Relaxed surfaces of Ca2Pd3Ge (R-3m)

Miller indices refer to the conventional cell with roughly a = 5.6 Å, c = 12.4 Å. A slab's termination, or an adsorbate's site, needn't be the most stable one. Unless it was free, the lattice is the bulk crystal's, which may come from another functional.

A (0001) slab with Ca2Ge2 beyond the crystal's formula (Ca14Ge8Pd18), relaxed in r2SCAN+rVV10:
40
Lattice="5.5877 0 0 0 9.6781 0 0 0 28.2378" pbc="T T F"
Ca 0 9.665 7.672
Ge 2.794 1.501 8.088
Ge 0 6.527 8.115
Ca 0 3.543 8.248
Ca 2.794 7.353 8.162
Pd 2.794 3.23 9.982
Pd 1.385 0.817 10.072
Pd 4.203 0.817 10.072
Pd 1.4 5.61 10.071
Pd 4.188 5.61 10.071
Pd 0 8.077 10.109
Ca 0 3.188 11.535
Ca 2.794 8.103 11.476
Ge 0 0.01 12.135
Ge 2.794 4.824 12.084
Ca 2.794 1.624 12.541
Ca 0 6.451 12.559
Pd 0 1.614 14.149
Pd 1.397 4.033 14.119
Pd 4.191 4.033 14.119
Pd 2.794 6.451 14.088
Pd 1.397 8.872 14.119
Pd 4.191 8.872 14.119
Ca 2.794 1.614 15.678
Ca 0 6.441 15.696
Ge 2.794 8.055 16.103
Ge 0 3.241 16.154
Ca 2.794 4.877 16.703
Ca 0 9.64 16.762
Pd 2.794 9.666 18.129
Pd 1.394 2.455 18.167
Pd 4.194 2.455 18.167
Pd 1.409 7.248 18.166
Pd 4.179 7.248 18.166
Pd 0 4.835 18.255
Ca 2.794 4.522 19.99
Ca 0 0.712 20.076
Ge 2.794 1.538 20.123
Ge 0 6.564 20.15
Ca 2.794 8.078 20.565

A (0001) slab with Ca2 beyond the crystal's formula (Ca14Ge6Pd18), relaxed in r2SCAN+rVV10:
38
Lattice="5.5877 0 0 0 9.6781 0 0 0 28.2378" pbc="T T F"
Ca 0 0.171 7.674
Ge 2.794 1.588 8.106
Ca 0 3.766 8.331
Ca 2.794 7.446 8.386
Pd 2.794 3.276 9.982
Pd 0 8.023 9.962
Pd 1.395 0.795 10.063
Pd 4.192 0.795 10.063
Pd 1.378 5.663 10.122
Pd 4.21 5.663 10.122
Ca 0 3.185 11.525
Ca 2.794 8.118 11.543
Ge 0 0.003 12.111
Ge 2.794 4.814 12.104
Ca 2.794 1.64 12.533
Ca 0 6.456 12.57
Pd 0 1.615 14.13
Pd 1.397 4.033 14.119
Pd 4.191 4.033 14.119
Pd 2.794 6.45 14.107
Pd 1.397 8.872 14.119
Pd 4.191 8.872 14.119
Ca 2.794 1.609 15.667
Ca 0 6.425 15.705
Ge 0 3.251 16.134
Ge 2.794 8.062 16.126
Ca 2.794 4.88 16.713
Ca 0 9.625 16.694
Pd 1.416 2.402 18.116
Pd 4.171 2.402 18.116
Pd 1.399 7.271 18.175
Pd 4.189 7.271 18.175
Pd 2.794 0.042 18.276
Pd 0 4.789 18.256
Ca 0 0.619 19.852
Ca 2.794 4.299 19.907
Ge 0 6.477 20.132
Ca 2.794 7.894 20.564

A (0001) slab with Ca2Pd2 beyond the crystal's formula (Ca14Ge6Pd20), relaxed in r2SCAN+rVV10:
40
Lattice="5.5877 0 0 0 9.6781 0 0 0 31.3786" pbc="T T F"
Ca 0 9.282 9.221
Ca 2.794 6.07 9.451
Ge 2.794 1.59 9.618
Ca 0 3.211 10.024
Pd 2.794 8.768 9.968
Pd 2.794 3.247 11.543
Pd 1.354 0.853 11.631
Pd 4.234 0.853 11.631
Pd 1.333 5.558 11.717
Pd 4.254 5.558 11.717
Pd 0 7.967 11.662
Ca 2.794 8.027 12.806
Ca 0 3.2 13.197
Ge 2.794 4.802 13.688
Ge 0 9.664 13.682
Ca 2.794 1.539 14.08
Ca 0 6.498 14.182
Pd 2.794 6.474 15.637
Pd 0 1.591 15.742
Pd 1.397 4.033 15.689
Pd 4.191 4.033 15.689
Pd 1.397 8.872 15.689
Pd 4.191 8.872 15.689
Ca 2.794 1.567 17.196
Ca 0 6.526 17.298
Ge 0 3.264 17.691
Ge 2.794 8.079 17.696
Ca 2.794 4.865 18.181
Ca 0 0.038 18.573
Pd 2.794 0.098 19.716
Pd 1.46 2.507 19.661
Pd 4.127 2.507 19.661
Pd 1.44 7.212 19.748
Pd 4.147 7.212 19.748
Pd 0 4.818 19.836
Ca 2.794 4.854 21.355
Pd 0 8.975 21.41
Ge 0 6.475 21.76
Ca 0 1.996 21.927
Ca 2.794 8.461 22.157

A (0001) slab with Ca2Ge beyond the crystal's formula (Ca8Ge4Pd9), relaxed in r2SCAN+rVV10:
21
Lattice="5.5877 0 0 -2.7938 4.839 0 0 0 28.2378" pbc="T T F"
Ca 0 0 7.481
Ge 2.794 1.613 7.97
Ca 0 3.226 8.545
Pd 1.387 0.801 10.014
Pd 4.2 0.801 10.014
Pd 2.794 3.237 10.014
Ca 0 3.226 11.637
Ge 0 0 12.084
Ca 2.794 1.613 12.537
Pd 0 1.613 14.119
Pd -1.397 4.033 14.119
Pd 1.397 4.033 14.119
Ca 2.794 1.613 15.7
Ge 0 3.226 16.154
Ca 0 0 16.601
Pd -1.387 2.425 18.224
Pd 1.387 2.425 18.224
Pd 0 4.828 18.224
Ca 0 0 19.692
Ge 2.794 1.613 20.268
Ca 0 3.226 20.756

A (0001) slab with Ge beyond the crystal's formula (Ca6Ge4Pd9), relaxed in r2SCAN+rVV10:
19
Lattice="5.5877 0 0 -2.7938 4.839 0 0 0 27.2889" pbc="T T F"
Ge 0 0 7.72
Ca 2.794 1.613 7.73
Pd 0 1.647 9.553
Pd -1.368 4.016 9.553
Pd 1.368 4.016 9.553
Ca 2.794 1.613 11.043
Ge 0 3.226 11.653
Ca 0 0 12.048
Pd 2.794 0 13.644
Pd -1.397 2.42 13.644
Pd 1.397 2.42 13.644
Ca 0 0 15.241
Ge 2.794 1.613 15.636
Ca 0 3.226 16.246
Pd 1.426 0.823 17.736
Pd 4.161 0.823 17.736
Pd 2.794 3.192 17.736
Ge 0 0 19.569
Ca 0 3.226 19.559

A (0001) slab with Ca6Pd8 beyond the crystal's formula (Ca14Ge4Pd20), relaxed in r2SCAN+rVV10:
38
Lattice="5.5877 0 0 0 9.6781 0 0 0 31.3786" pbc="T T F"
Ca -0.001 1.306 9.278
Ca 2.791 4.396 9.379
Pd 2.793 1.568 9.603
Ca 2.794 8.269 10.004
Pd 1.402 5.733 11.616
Pd 4.185 5.733 11.615
Pd 0 8.044 11.601
Pd 1.427 0.715 11.767
Pd 4.161 0.714 11.767
Pd 2.794 3.155 11.798
Ca 0 3.239 12.685
Ca 2.794 8.029 13.167
Ge 2.794 4.85 13.654
Ge 0 9.656 13.713
Ca 0 6.398 14.076
Ca 2.794 1.646 14.206
Pd 0 1.646 15.659
Pd 1.397 4.033 15.689
Pd 4.191 4.033 15.689
Pd 2.794 6.419 15.719
Pd 1.397 8.872 15.689
Pd 4.191 8.872 15.689
Ca 0 6.419 17.173
Ca 2.794 1.667 17.302
Ge 5.587 3.215 17.725
Ge 2.794 8.087 17.665
Ca 0 0.036 18.212
Ca 2.794 4.826 18.693
Pd 0 4.91 19.58
Pd 1.367 7.351 19.612
Pd 4.221 7.351 19.612
Pd 2.794 0.021 19.778
Pd 1.392 2.332 19.763
Pd 4.196 2.332 19.764
Ca 0 9.474 21.375
Pd 0 6.497 21.776
Ca 0.003 3.669 22
Ca 2.794 6.759 22.1

A (0001) slab with Ca4Pd2 beyond the crystal's formula (Ca12Ge4Pd14), relaxed in r2SCAN+rVV10:
30
Lattice="5.5877 0 0 0 9.6781 0 0 0 24.1481" pbc="T T F"
Ca 0 0.12 7.358
Ca 2.794 4.687 7.413
Pd 2.794 1.591 7.88
Ge 0 6.453 7.996
Ca 2.794 8.086 8.44
Ca 0 3.2 8.6
Pd 1.415 5.626 9.986
Pd 4.173 5.626 9.986
Pd 0 8.092 9.97
Pd 1.404 0.809 10.069
Pd 4.183 0.809 10.069
Pd 2.794 3.205 10.071
Ca 2.794 8.069 11.576
Ca 0 3.221 11.698
Ge 0 0 12.074
Ge 2.794 4.839 12.074
Ca 0 6.457 12.45
Ca 2.794 1.609 12.573
Pd 2.794 6.473 14.077
Pd 1.404 8.869 14.079
Pd 4.183 8.869 14.079
Pd 0 1.586 14.178
Pd 1.415 4.052 14.162
Pd 4.173 4.052 14.162
Ca 0 6.478 15.548
Ca 2.794 1.592 15.709
Ge 0 3.225 16.152
Pd 2.794 8.087 16.268
Ca 2.794 4.991 16.735
Ca 0 9.558 16.79

A (0001) slab with Ca4Ge2Pd beyond the crystal's formula (Ca8Ge4Pd7), relaxed in r2SCAN+rVV10:
19
Lattice="5.5877 0 0 -2.7938 4.839 0 0 0 28.2378" pbc="T T F"
Ca 0 1.649 7.571
Ge 2.794 0.11 8.075
Ca 2.794 3.196 9.073
Pd 1.38 0.749 10.104
Pd 4.208 0.749 10.104
Ca 0 3.195 11.419
Ge 2.794 4.781 12.107
Ca 2.794 1.572 12.568
Pd 0 1.613 14.119
Pd -1.397 4.033 14.119
Pd 1.397 4.033 14.119
Ca 2.794 1.655 15.67
Ge 0 3.284 16.131
Ca 0 0.031 16.819
Pd -1.38 2.477 18.134
Pd 1.38 2.477 18.134
Ca 2.794 0.03 19.165
Ge 2.794 3.116 20.162
Ca 0 1.577 20.667
